Relaxed structures: Pnma SrV2O6(001) on Fd-3m Ge(110)

2 cells of SrV2O6(001) on 3 of Ge(110), with [010] along [1-1-2]; the film is strained by +1.4% and −5.0% in the plane and +2.6% along its normal. The learned potential PET-MAD placed the film on the substrate, for up to three pairs of terminations. DFT then relaxed up to 6 Å on each side of the interface, with the rest of the substrate held and the rest of the film rigid, and the same atoms of each slab alone.

The interface (66 Ge, 6 H, 72 O, 12 Sr and 24 V atoms), relaxed in r2SCAN+rVV10:
180
Lattice="4.0008 5.658 0 -8.0016 5.658 0 0 0 56" pbc="T T F"
H 0.011 1.942 7.212
H -6 5.136 7.208
H -1.999 5.136 7.208
H 2.002 5.136 7.208
H -3.99 7.6 7.212
H 0.011 7.6 7.212
Ge -3.997 2.852 8.454
Ge 0.004 2.852 8.454
Ge -1.997 4.229 8.454
Ge 2.004 4.229 8.454
Ge -3.997 8.509 8.454
Ge -1.997 9.887 8.454
Ge 0.004 1.418 10.425
Ge -5.998 5.659 10.425
Ge -1.997 5.659 10.425
Ge 2.004 5.659 10.425
Ge -3.997 7.076 10.425
Ge 0.004 7.076 10.425
Ge -3.999 2.829 12.428
Ge 0.002 2.829 12.428
Ge -5.999 4.246 12.427
Ge -1.998 4.246 12.427
Ge 2.003 4.246 12.427
Ge -3.999 8.487 12.428
Ge 0 1.415 14.428
Ge -6.001 5.658 14.428
Ge -2 5.658 14.428
Ge 2 5.658 14.428
Ge -4.001 7.072 14.428
Ge 0 7.072 14.428
Ge -4.001 2.829 16.428
Ge 0 2.829 16.428
Ge -6.001 4.244 16.428
Ge -2 4.244 16.428
Ge 2 4.244 16.428
Ge -4.001 8.487 16.428
Ge 0 1.415 18.429
Ge -6.001 5.658 18.429
Ge -2 5.658 18.429
Ge 2 5.658 18.429
Ge -4.001 7.072 18.429
Ge 0 7.072 18.429
Ge -4.001 2.829 20.429
Ge 0 2.829 20.429
Ge -6.001 4.244 20.429
Ge -2 4.244 20.429
Ge 2 4.244 20.429
Ge -4.001 8.487 20.429
Ge 0 1.415 22.43
Ge -6.001 5.658 22.43
Ge -2 5.658 22.43
Ge 2 5.658 22.43
Ge -4.001 7.072 22.43
Ge 0 7.072 22.43
Ge -0.007 2.839 24.424
Ge -2.022 4.235 24.421
Ge 2.002 4.24 24.409
Ge -4.002 8.484 24.445
Ge -0.026 8.489 24.429
Ge -6.012 4.273 24.474
Ge 1.967 5.674 26.365
Ge -3.973 7.035 26.436
Ge -0.032 7.073 26.418
Ge -0.036 1.44 26.465
Ge -1.98 5.578 26.46
Ge -6.014 5.705 26.51
Ge -0.14 3.311 28.035
Ge -4.095 8.633 28.313
Ge -1.87 9.703 28.366
Ge 1.903 4.555 28.546
Ge 0.04 8.172 28.595
Ge -2.223 4.386 28.664
O -3.874 7.716 29.999
O -5.784 4.781 30.137
O -6.498 7.373 30.726
O -4.376 10.142 30.994
V -6.96 5.618 31.139
V -5.011 8.406 31.148
O -0.657 1.126 31.254
O 1.372 3.926 31.423
O -1.323 3.716 31.54
Sr -1.788 6.202 31.488
O 0.665 6.546 31.535
Sr -3.816 3.391 31.677
V 0.008 2.763 31.821
V 2.019 5.627 31.805
O -4.605 7.992 32.637
O -6.498 5.44 32.661
O -3.606 5.408 33.091
O -1.679 8.173 33.068
O 0.268 2.53 33.44
O 2.331 5.451 33.426
O -2.635 2.522 33.684
O -0.65 5.362 33.673
V -3.91 5.568 34.719
V -1.929 8.385 34.7
Sr 0.228 0.52 34.912
Sr 2.19 3.37 34.869
O -3.273 9.33 34.935
O -5.243 6.521 34.983
O -4.619 3.924 35.205
V -2.892 2.7 35.259
V -0.893 5.532 35.251
O -2.603 6.757 35.263
O -2.347 4.437 35.594
O -0.339 7.265 35.589
O -1.694 1.839 36.081
O 0.307 4.668 36.081
O 1.039 2.097 36.769
O 3.039 4.926 36.769
O -6.334 5.166 37.271
O -4.333 7.995 37.271
O -4.073 5.689 37.582
V -5.788 6.892 37.621
O -2.072 8.518 37.582
V -3.787 9.721 37.621
O -3.446 3.069 37.825
O -1.446 5.898 37.825
Sr -0.871 3.398 37.97
Sr 1.13 6.227 37.97
V -4.744 4.053 38.112
V -2.744 6.882 38.112
O -6.013 7.081 39.211
O -4.013 9.91 39.211
O -0.989 1.389 39.535
O 1.012 4.218 39.535
O -4.992 4.218 39.744
O -2.991 7.047 39.744
O -2.018 4.252 40.068
O -0.018 7.081 40.068
V -0.742 1.226 41.168
V 1.258 4.056 41.168
Sr -4.87 6.224 41.308
Sr -2.869 9.053 41.308
O -7.452 5.895 41.458
O -5.451 8.724 41.458
O -0.073 2.861 41.697
V -1.791 4.059 41.658
O 1.928 5.69 41.697
V 0.209 6.888 41.658
O -2.336 2.336 42.008
O -0.336 5.165 42.008
O -2.959 4.926 42.516
O -0.959 7.755 42.516
O -5.696 4.669 43.197
O -3.696 7.498 43.197
O -6.338 7.258 43.665
O -4.338 10.087 43.665
O -0.608 1.093 43.987
O 1.392 3.922 43.987
V -6.895 5.529 44.008
V -4.895 8.358 44.008
O -1.264 3.685 44.286
O 0.737 6.514 44.286
V 0.069 2.736 44.507
Sr -3.827 3.388 44.467
V 2.07 5.565 44.507
Sr -1.827 6.217 44.467
O -6.623 5.34 45.582
O -4.622 8.169 45.582
O 0.369 2.525 46.119
O -3.702 5.413 46.076
O 2.369 5.354 46.119
O -1.702 8.242 46.076
O -2.674 2.558 46.52
O -0.674 5.387 46.52
Sr 0.233 0.502 47.595
Sr 2.233 3.331 47.595
V -3.935 5.573 47.704
V -1.935 8.402 47.704
O -5.3 6.539 48.026
O -3.3 9.368 48.026
V -2.819 2.662 48.129
V -0.818 5.491 48.129
O -4.633 3.945 48.209
O -2.632 6.774 48.209
O -2.33 4.439 48.501
O -0.33 7.268 48.501
O -1.566 1.777 48.754
O 0.434 4.606 48.754

The strained slab of Pnma SrV2O6(001) alone (72 O, 12 Sr and 24 V atoms), relaxed in r2SCAN+rVV10:
108
Lattice="4.0008 5.658 0 -8.0016 5.658 0 0 0 32" pbc="T T F"
O -5.595 4.622 6.894
O -3.594 7.45 6.894
O -6.362 7.286 7.148
O -4.362 10.115 7.148
O -0.677 1.144 7.443
O 1.324 3.973 7.443
V -6.845 5.506 7.522
V -4.845 8.335 7.522
O -1.34 3.733 7.634
O 0.661 6.562 7.634
V 0.027 2.769 7.952
Sr -3.796 3.346 8.032
V 2.028 5.598 7.952
Sr -1.795 6.175 8.032
O -6.708 5.409 9.132
O -4.708 8.238 9.132
O -3.676 5.381 9.515
O -1.676 8.21 9.515
O 0.253 2.612 9.581
O 2.253 5.441 9.581
O -2.655 2.532 10.052
O -0.654 5.361 10.052
V -3.967 5.585 11.131
V -1.967 8.415 11.131
Sr 0.136 0.581 11.172
Sr 2.136 3.41 11.172
O -5.299 6.535 11.361
O -3.299 9.364 11.361
V -2.926 2.72 11.627
V -0.926 5.549 11.627
O -4.643 3.941 11.653
O -2.643 6.77 11.653
O -2.364 4.444 11.968
O -0.364 7.274 11.968
O -1.727 1.857 12.44
O 0.274 4.686 12.44
O 1.006 2.115 13.128
O 3.006 4.944 13.128
O -6.367 5.185 13.63
O -4.366 8.014 13.63
O -4.106 5.708 13.941
O -2.105 8.537 13.941
V -5.821 6.91 13.98
V -3.82 9.739 13.98
O -3.479 3.088 14.184
O -1.479 5.917 14.184
Sr -0.904 3.417 14.329
Sr 1.097 6.246 14.329
V -4.777 4.072 14.471
V -2.777 6.901 14.471
O -6.046 7.1 15.57
O -4.046 9.929 15.57
O -1.022 1.408 15.894
O 0.979 4.237 15.894
O -5.025 4.237 16.103
O -3.024 7.066 16.103
O -2.051 4.271 16.427
O -0.051 7.1 16.427
V -0.775 1.245 17.527
V 1.225 4.074 17.527
Sr -4.903 6.243 17.666
Sr -2.902 9.072 17.666
O -7.485 5.914 17.817
O -5.484 8.743 17.817
V -1.824 4.078 18.016
V 0.176 6.907 18.016
O -0.106 2.88 18.056
O 1.895 5.709 18.056
O -2.369 2.354 18.367
O -0.369 5.183 18.367
O -2.992 4.945 18.875
O -0.992 7.774 18.875
O -5.729 4.688 19.556
O -3.729 7.516 19.556
O -6.371 7.277 20.024
O -4.37 10.106 20.024
O -0.641 1.111 20.346
O 1.359 3.94 20.346
V -6.928 5.548 20.367
V -4.928 8.377 20.367
O -1.297 3.704 20.644
O 0.704 6.533 20.644
Sr -3.86 3.407 20.826
Sr -1.86 6.236 20.826
V 0.036 2.755 20.866
V 2.037 5.584 20.866
O -6.656 5.359 21.941
O -4.655 8.188 21.941
O -3.735 5.432 22.435
O -1.735 8.261 22.435
O 0.336 2.544 22.478
O 2.336 5.373 22.478
O -2.707 2.577 22.879
O -0.707 5.406 22.879
Sr 0.2 0.521 23.953
Sr 2.2 3.35 23.953
V -3.968 5.592 24.063
V -1.968 8.421 24.063
O -5.333 6.558 24.384
O -3.333 9.386 24.384
V -2.852 2.681 24.488
V -0.851 5.51 24.488
O -4.666 3.964 24.568
O -2.665 6.793 24.568
O -2.363 4.458 24.86
O -0.363 7.287 24.86
O -1.599 1.796 25.113
O 0.401 4.625 25.113
